Relaxed crystal structures

Nb2Te6I (P21/c), relaxed in r2SCAN+rVV10:
{"group": "P2_1/c", "cell": {"a": 9.26, "b": 13.567, "c": 9.673, "beta": 112.33}, "sites": [["Nb", "4e", 0.0244, 0.0247, 0.3686], ["Nb", "4e", 0.3252, 0.5073, 0.3711], ["Te", "4e", 0.0454, 0.0675, 0.9119], ["Te", "4e", 0.1249, 0.6909, 0.2729], ["Te", "4e", 0.1506, 0.1424, 0.6416], ["Te", "4e", 0.2585, 0.6018, 0.0889], ["Te", "4e", 0.4161, 0.5897, 0.6623], ["Te", "4e", 0.4564, 0.1662, 0.0311], ["I", "4e", 0.313, 0.0837, 0.3464]]}

NbOI2 (C2), relaxed in r2SCAN+rVV10:
{"group": "C2", "cell": {"a": 15.343, "b": 3.898, "c": 7.527, "beta": 105.36}, "sites": [["Nb", "4c", -0.0005, 0.038, 0.2076], ["O", "4c", -0.0008, 0.5084, 0.2123], ["I", "4c", 0.1546, 1.0046, 0.0856], ["I", "4c", 0.1275, 1.0003, 0.5677]]}

NbOI2 (C2), relaxed in optB86b-vdW:
{"group": "C2", "cell": {"a": 15.323, "b": 3.887, "c": 7.528, "beta": 105.37}, "sites": [["Nb", "4c", -0.0006, 0.038, 0.2078], ["O", "4c", -0.001, 0.5213, 0.2129], ["I", "4c", 0.1553, 0.0182, 0.0862], ["I", "4c", 0.128, 0.0154, 0.5677]]}

NbO2I (Pnma), relaxed in r2SCAN+rVV10:
{"group": "Pnma", "cell": {"a": 20.952, "b": 3.763, "c": 3.917}, "sites": [["Nb", "4c", 0.0662, 0.25, 0.0473], ["O", "4c", 0.0723, 0.25, 0.504], ["O", "4c", 0.0321, 0.75, 0.9948], ["I", "4c", 0.1749, 0.75, 0.9984]]}

NbO2I (Ama2), relaxed in r2SCAN+rVV10:
{"group": "Ama2", "cell": {"a": 3.768, "b": 20.939, "c": 3.915}, "sites": [["Nb", "4b", 0.25, 0.0664, 0.037], ["O", "4b", 0.25, 0.0726, 0.494], ["O", "4b", 0.75, 0.0319, 0.9918], ["I", "4b", 0.75, 0.1749, 0.9859]]}

NbO2I (C2/c), no spin, relaxed in r2SCAN+rVV10:
{"group": "C2/c", "cell": {"a": 20.951, "b": 3.907, "c": 7.537, "beta": 90.04}, "sites": [["Nb", "8f", 0.0663, 0.0441, 0.1248], ["O", "8f", 0.0726, 0.5035, 0.1247], ["O", "8f", 0.032, 0.0038, 0.375], ["I", "8f", 0.1749, -0.0009, 0.375]]}

Nb4O9I2 (Imm2), relaxed in r2SCAN+rVV10:
{"group": "Imm2", "cell": {"a": 3.761, "b": 34.14, "c": 3.93}, "sites": [["Nb", "4d", 0, 0.0556, 0.045], ["Nb", "4d", 0, 0.3628, 0.5261], ["O", "2a", 0, 0, 0.989], ["O", "4d", 0, 0.0557, 0.5011], ["O", "4d", 0, 0.3596, -0.0186], ["O", "4d", 0, 0.4267, 0.4997], ["O", "4d", 0, 0.1173, 0.9806], ["I", "4d", 0, 0.204, 0.9776]]}

Nb3O7I (Ama2), no spin, relaxed in r2SCAN+rVV10:
{"group": "Ama2", "cell": {"a": 3.778, "b": 47.139, "c": 3.929}, "sites": [["Nb", "4b", 0.25, 0.0292, 0.0361], ["Nb", "4b", 0.25, 0.1096, 0.045], ["Nb", "4b", 0.75, 0.1684, 0.0258], ["O", "4b", 0.25, 0.0283, 0.4933], ["O", "4b", 0.25, 0.1096, 0.5009], ["O", "4b", 0.75, 0.1707, 0.4811], ["O", "4b", 0.75, 0.0179, 0.9907], ["O", "4b", 0.25, 0.0693, 0.988], ["O", "4b", 0.75, 0.1223, 1], ["O", "4b", 0.25, 0.1541, 0.9807], ["I", "4b", 0.25, 0.2167, 0.9775]]}

Nb2O5 (Cmm2), no spin, relaxed in r2SCAN+rVV10:
{"group": "Cmm2", "cell": {"a": 3.817, "b": 13, "c": 3.928}, "sites": [["Nb", "4e", 0, 0.1455, 0.043], ["O", "2a", 0, 0, 0.9939], ["O", "4e", 0, 0.1487, 0.4999], ["O", "4e", 0, 0.315, 0.9987]]}

Nb3TeI7 (P63mc), relaxed in r2SCAN+rVV10:
{"group": "P6_3mc", "cell": {"a": 7.664, "c": 13.939}, "sites": [["Nb", "6c", 0.132, 0.868, 0.25], ["Te", "2a", 0, 0, 0.3982], ["I", "6c", 0.5015, 0.4985, 0.3614], ["I", "6c", 0.8309, 0.1691, 0.1185], ["I", "2b", "1/3", "2/3", 0.1437]]}

Nb10O23I4 (Cmm2), relaxed in r2SCAN+rVV10:
{"group": "Cmm2", "cell": {"a": 3.771, "b": 81.276, "c": 3.929}, "sites": [["Nb", "4e", 0, 0.0233, 0.045], ["Nb", "4e", 0, 0.4425, 0.0259], ["Nb", "4e", 0, 0.267, 0.5368], ["Nb", "4e", 0, 0.3136, 0.5455], ["Nb", "4e", 0, 0.1522, 0.5264], ["O", "2a", 0, 0, 0.9888], ["O", "4e", 0, 0.0234, 0.5011], ["O", "4e", 0, 0.4411, 0.4812], ["O", "4e", 0, 0.4693, -0.0001], ["O", "4e", 0, 0.0492, 0.9807], ["O", "4e", 0, 0.2665, 0.9939], ["O", "4e", 0, 0.3136, 0.0014], ["O", "4e", 0, 0.1509, 0.9816], ["O", "4e", 0, 0.2396, 0.4911], ["O", "4e", 0, 0.2903, 0.4886], ["O", "4e", 0, 0.179, 0.5003], ["O", "4e", 0, 0.3395, 0.4811], ["I", "4e", 0, 0.0856, 0.9776], ["I", "4e", 0, 0.3758, 0.4779]]}

Nb2O5 (Pmmn), no spin, relaxed in r2SCAN+rVV10:
{"group": "Pmmn", "origin": 2, "cell": {"a": 12.903, "b": 3.815, "c": 3.961}, "sites": [["Nb", "4f", 0.1037, 0.25, 0.0686], ["O", "4f", 0.1007, 0.25, 0.5177], ["O", "4f", 0.9347, 0.25, -0.0057], ["O", "2a", 0.25, 0.25, 0.0132]]}
